Relaxed point defects in MgHf5N6 (C2/m)

Each is one defect in a periodic cell, named by the atoms that it adds and removes. Nearby atoms may have rearranged, and its site needn't be the most stable one. Unless it was free, the lattice is the bulk crystal's, which may come from another functional.

Pt in place of one Mg atom (Hf30Mg5N36Pt), relaxed in r2SCAN:
72
Lattice="-3.683 0 10.3889 4.5778 -4.7743 10.3823 9.1556 0 20.7646" pbc="T T T"
N -0.035 0 3.912
N 1.832 -0.018 6.434
Hf 0.014 0 7.739
Hf 2.745 -1.546 7.75
N -1.712 -0.103 8.9
N 3.53 -3.113 8.993
N 0.901 -1.584 9.075
N 3.639 -0.017 9.124
Hf 4.574 -1.6 10.38
Mg 1.832 -0.016 10.379
N 2.733 -1.589 11.684
Hf 3.611 -3.246 12.982
Hf 0.891 -1.56 12.991
Hf -1.86 -0.017 12.973
Hf 3.656 -0.001 12.988
N 1.825 -3.204 14.295
N -0.926 -1.564 14.277
N 4.563 -1.572 14.293
N 1.786 -0.009 14.312
Hf 5.486 -3.184 15.559
Hf 2.729 -1.577 15.581
Mg -0.024 -0.003 15.566
Mg 5.478 -0.001 15.597
N 3.67 -0.002 16.848
N 3.625 -3.203 16.874
N 0.894 -1.585 16.882
N 6.384 -1.577 16.87
Hf 7.312 -3.232 18.139
Hf 1.79 -3.222 18.182
Hf 4.573 -1.554 18.164
Hf 1.808 -0.002 18.177
Hf 7.317 -0.016 18.189
N 8.19 -1.668 19.412
N 5.503 -3.202 19.462
N 2.759 -1.57 19.479
Pt 1.554 -4.369 20.76
Hf 9.142 -3.167 20.762
Hf 3.779 -3.116 20.776
Hf 6.46 -1.548 20.763
N 4.605 -4.765 22.023
N 1.821 -0.007 22.044
N 7.309 -3.197 22.071
N 4.564 -1.573 22.072
N 7.233 -0.008 22.103
N 1.782 -3.029 22.291
Hf 8.232 -1.551 23.338
Hf 5.484 -3.222 23.38
Hf 2.733 -1.532 23.42
Hf 5.451 -0.006 23.399
N 3.651 -3.213 24.662
N 9.145 -3.207 24.67
N 6.408 -1.578 24.669
N 3.601 -0.008 24.731
Hf 7.305 -3.204 25.947
Hf 10.067 -1.604 25.92
Hf 4.551 -1.59 25.981
Mg 7.306 -0.013 25.962
N 5.467 -3.216 27.247
N 8.218 -1.588 27.247
N 10.954 -3.202 27.26
Hf 9.141 -3.222 28.549
Hf 6.333 -1.582 28.561
N 10.035 -4.767 29.881
N 7.315 -3.187 29.855
Mg 8.219 -4.763 31.161
Hf 10.993 -3.216 31.15
Hf 8.205 -1.584 31.169
N 9.127 -3.186 32.439
N 6.38 -1.734 32.54
Hf 7.313 -3.233 33.787
Hf 9.125 -3.197 36.354
N 10.076 -4.773 37.631

Pt in place of one Hf atom (Hf29Mg6N36Pt), relaxed in r2SCAN:
72
Lattice="-3.683 0 10.3889 4.5778 -4.7743 10.3823 9.1556 0 20.7646" pbc="T T T"
N 0.221 -0.168 3.937
Hf 0.938 -1.614 5.235
Hf 2.739 -1.554 7.825
Hf 0.011 -0.002 7.781
N 3.685 -3.196 9.085
N 0.923 -1.581 9.081
N 3.657 -0.004 9.086
Mg 4.562 -4.714 10.434
Hf 1.859 -3.166 10.409
Hf -0.918 -1.576 10.358
Hf 4.554 -1.583 10.432
N 2.7 -1.482 11.588
Hf 0.972 -1.529 12.925
Hf 3.667 -0.042 12.967
Pt 3.424 -3.603 13.666
N 1.565 -3.059 14.306
N -0.932 -1.573 14.254
N 4.669 -1.428 14.329
Hf 5.472 -3.147 15.547
Hf 2.787 -1.578 15.541
Mg -0.018 -0.015 15.556
N 6.44 -4.771 16.821
N 3.664 -0.006 16.847
N 3.64 -3.201 16.897
N 0.896 -1.578 16.884
N 6.407 -1.591 16.854
Hf 4.59 -1.551 18.135
Hf 1.82 -3.214 18.181
Hf 7.335 -3.223 18.154
Hf 7.324 -0.014 18.172
N 5.508 -3.208 19.441
N 2.708 -4.768 19.486
N 2.746 -1.574 19.455
N 8.26 -1.58 19.453
Mg 6.409 -4.753 20.745
Hf 3.681 -3.188 20.714
Hf 6.404 -1.61 20.695
Mg 3.661 -0.007 20.77
N 7.267 -0.091 21.912
N 4.572 -4.757 22.035
N 1.945 -3.141 21.981
N 7.328 -3.154 22.072
N 4.577 -1.559 22.073
Hf 2.704 -4.704 23.321
Hf 8.225 -1.514 23.343
Hf 5.491 -3.2 23.351
Hf 2.67 -1.555 23.367
N 3.653 -3.185 24.634
N 9.165 -3.156 24.633
N 6.377 -4.764 24.675
N 6.399 -1.595 24.658
Hf 7.324 -3.203 25.939
Mg 10.087 -4.743 25.96
Hf 4.555 -1.578 25.952
Mg 7.286 -0.074 26.073
N 5.478 -3.203 27.246
N 10.981 -3.202 27.262
N 8.225 -1.587 27.26
Hf 6.402 -4.757 28.556
Hf 9.139 -3.225 28.559
Hf 6.387 -1.558 28.569
N 10.047 -4.766 29.889
N 7.324 -3.203 29.857
Hf 5.476 -3.189 31.139
N 6.426 -4.759 32.418
N 6.378 -1.549 32.449
N 9.146 -3.188 32.453
Hf 10.104 -4.75 33.723
Hf 7.312 -3.204 33.741
N 8.232 -4.758 35.04
Hf 9.116 -3.191 36.375
N 10.08 -4.769 37.622

Pt in place of one N atom (Hf30Mg6N35Pt), relaxed in r2SCAN:
72
Lattice="-3.683 0 10.3889 4.5778 -4.7743 10.3823 9.1556 0 20.7646" pbc="T T T"
N -0.046 -0.016 3.973
Hf 0.9 -1.593 5.232
Hf 2.743 -1.552 7.779
N 3.632 -3.192 9.041
N 0.92 -1.572 9.079
N -1.846 -0.033 9.073
Hf 4.479 -1.436 10.258
Hf 1.838 -3.177 10.399
Hf -0.92 -1.557 10.406
N 2.713 -1.542 11.666
N 0.054 -0.001 11.653
Hf 0.926 -1.556 12.989
Hf 3.662 -0.017 12.978
Hf 3.477 -3.219 13.121
Hf -1.749 -0.155 13.127
N 4.585 -1.551 14.31
N 1.782 -3.208 14.357
N -0.888 -1.617 14.357
Hf 5.491 -3.188 15.54
Hf -0.011 -3.189 15.594
Hf 2.741 -1.564 15.601
N 6.437 -4.767 16.831
N 3.642 -3.192 16.876
N 0.892 -1.572 16.89
N 6.406 -1.565 16.866
Hf 7.328 -3.205 18.143
Hf 4.569 -1.536 18.147
Hf 4.574 -4.77 18.155
Hf 1.83 -3.203 18.214
N 8.195 -4.705 19.447
N 5.568 -3.186 19.426
N 8.234 -1.602 19.415
N 2.768 -1.538 19.439
Hf 3.831 -3.192 20.634
Mg 9.051 -0.188 20.61
Mg 6.406 -4.769 20.775
Hf 6.401 -1.565 20.778
Mg 3.643 -0.009 20.774
Pt 1.76 -3.284 21.992
N 7.302 -0.021 22.041
N 7.32 -3.179 22.07
N 4.581 -1.569 22.065
Hf 5.474 -3.226 23.367
Hf 8.249 -1.531 23.373
Hf 5.482 -0.009 23.367
Hf 2.778 -1.451 23.451
N 6.378 -4.769 24.699
N 3.686 -3.207 24.696
N 9.163 -3.193 24.662
N 6.416 -1.578 24.665
Hf 7.32 -3.193 25.95
Mg 4.586 -4.766 25.989
Mg 10.06 -4.764 25.971
Hf 4.57 -1.592 25.957
Mg 7.31 -0.011 25.995
N 8.265 -4.75 27.23
N 5.485 -3.185 27.253
N 10.964 -3.2 27.264
N 8.221 -1.582 27.255
N 5.508 -0.004 27.254
Hf 6.413 -4.769 28.54
Hf 11.894 -4.742 28.536
Hf 6.43 -1.556 28.539
Hf 9.145 -3.213 28.569
N 10.051 -4.766 29.874
N 7.324 -3.183 29.853
Hf 5.491 -3.181 31.17
N 6.411 -4.75 32.424
N 9.134 -3.193 32.455
N 6.385 -1.629 32.452
Hf 7.306 -3.212 33.754
N 8.209 -4.749 35.116
